Relaxed structures: In0.25Ga0.75Sb/Al0.375Ga0.625Sb on GaSb(001)

Each layer is strained to the substrate's lattice, and an alloy is one quasirandom cell.

A superlattice of the two layers (Al9Ga32In7Sb48), relaxed in r2SCAN:
96
Lattice="8.6394 0 0 0 8.6394 0 0 0 37.3965" pbc="T T T"
In 8.593 0 0.777
Ga 4.362 4.322 0.79
Ga 8.588 4.325 0.766
Ga 4.377 8.637 0.782
Sb 2.148 4.327 2.215
Sb 2.254 8.639 2.297
Sb 6.48 4.315 2.396
Sb 6.397 0.009 2.481
In 2.166 2.187 3.976
Ga 6.458 2.182 3.997
In 2.165 6.459 3.984
Ga 6.458 6.461 3.96
Sb 4.395 2.173 5.633
Sb 8.551 2.16 5.611
Sb 4.418 6.468 5.603
Sb 8.528 6.481 5.581
Ga 4.363 4.335 7.129
Ga 8.586 4.335 7.125
Ga 4.366 8.626 7.132
Ga 8.587 8.625 7.129
Sb 2.167 4.397 8.578
Sb 2.157 8.553 8.598
Sb 6.476 0.002 8.724
Sb 6.462 4.321 8.701
In 2.176 2.167 10.239
Ga 6.456 2.177 10.229
Ga 2.182 6.46 10.215
Ga 6.462 6.466 10.225
Sb 8.629 6.402 11.713
Sb 8.529 2.246 11.81
Sb 4.339 6.48 11.795
Sb 4.424 2.154 11.886
Ga 4.372 4.34 13.368
Ga 8.573 4.351 13.366
Ga 4.39 8.614 13.383
In 8.58 8.615 13.39
Sb 2.153 4.323 14.785
Sb 2.259 0.003 14.888
Sb 6.469 4.348 15.002
Sb 6.392 8.617 15.106
In 2.174 2.196 16.563
Ga 6.451 2.19 16.57
In 2.175 6.45 16.561
Ga 6.45 6.453 16.616
Sb 4.402 2.186 18.226
Sb 8.546 2.172 18.177
Sb 4.39 6.456 18.237
Sb 8.558 6.47 18.186
Ga 4.357 0 19.726
Al 8.608 0 19.713
Ga 8.604 4.323 19.719
Ga 4.354 4.322 19.77
Sb 2.149 4.322 21.23
Sb 2.169 8.636 21.223
Sb 6.492 4.324 21.304
Sb 6.477 8.635 21.296
Al 2.163 2.159 22.78
Al 6.481 2.159 22.831
Ga 2.164 6.477 22.768
Ga 6.48 6.478 22.818
Sb 0.015 2.157 24.344
Sb 4.309 2.168 24.349
Sb 0.015 6.483 24.323
Sb 4.31 6.473 24.329
Al 0.008 4.325 25.874
Ga 4.317 4.326 25.876
Al 0.008 8.634 25.879
Al 4.316 8.636 25.882
Sb 2.172 4.322 27.416
Sb 6.473 4.322 27.41
Sb 2.16 8.636 27.424
Sb 6.485 8.636 27.417
Ga 2.165 2.162 28.944
Ga 6.481 2.162 28.946
Ga 2.165 6.477 28.944
Ga 6.48 6.477 28.946
Sb 4.318 2.148 30.47
Sb 0.007 2.167 30.475
Sb 0.007 6.471 30.468
Sb 4.319 6.491 30.465
Ga 0.011 4.324 32.005
Ga 4.314 4.324 31.962
Al 0.013 8.632 32.013
Ga 4.314 8.634 32.015
Sb 2.189 4.322 33.524
Sb 6.458 4.322 33.486
Sb 6.474 8.629 33.535
Sb 2.173 8.628 33.574
Al 6.458 2.176 35.043
Ga 6.455 6.453 35.033
Al 2.191 2.176 35.096
Ga 2.189 6.453 35.093
Sb 8.612 6.397 36.542
Sb 8.618 2.25 36.552
Sb 4.354 6.473 36.638
Sb 4.352 2.164 36.653
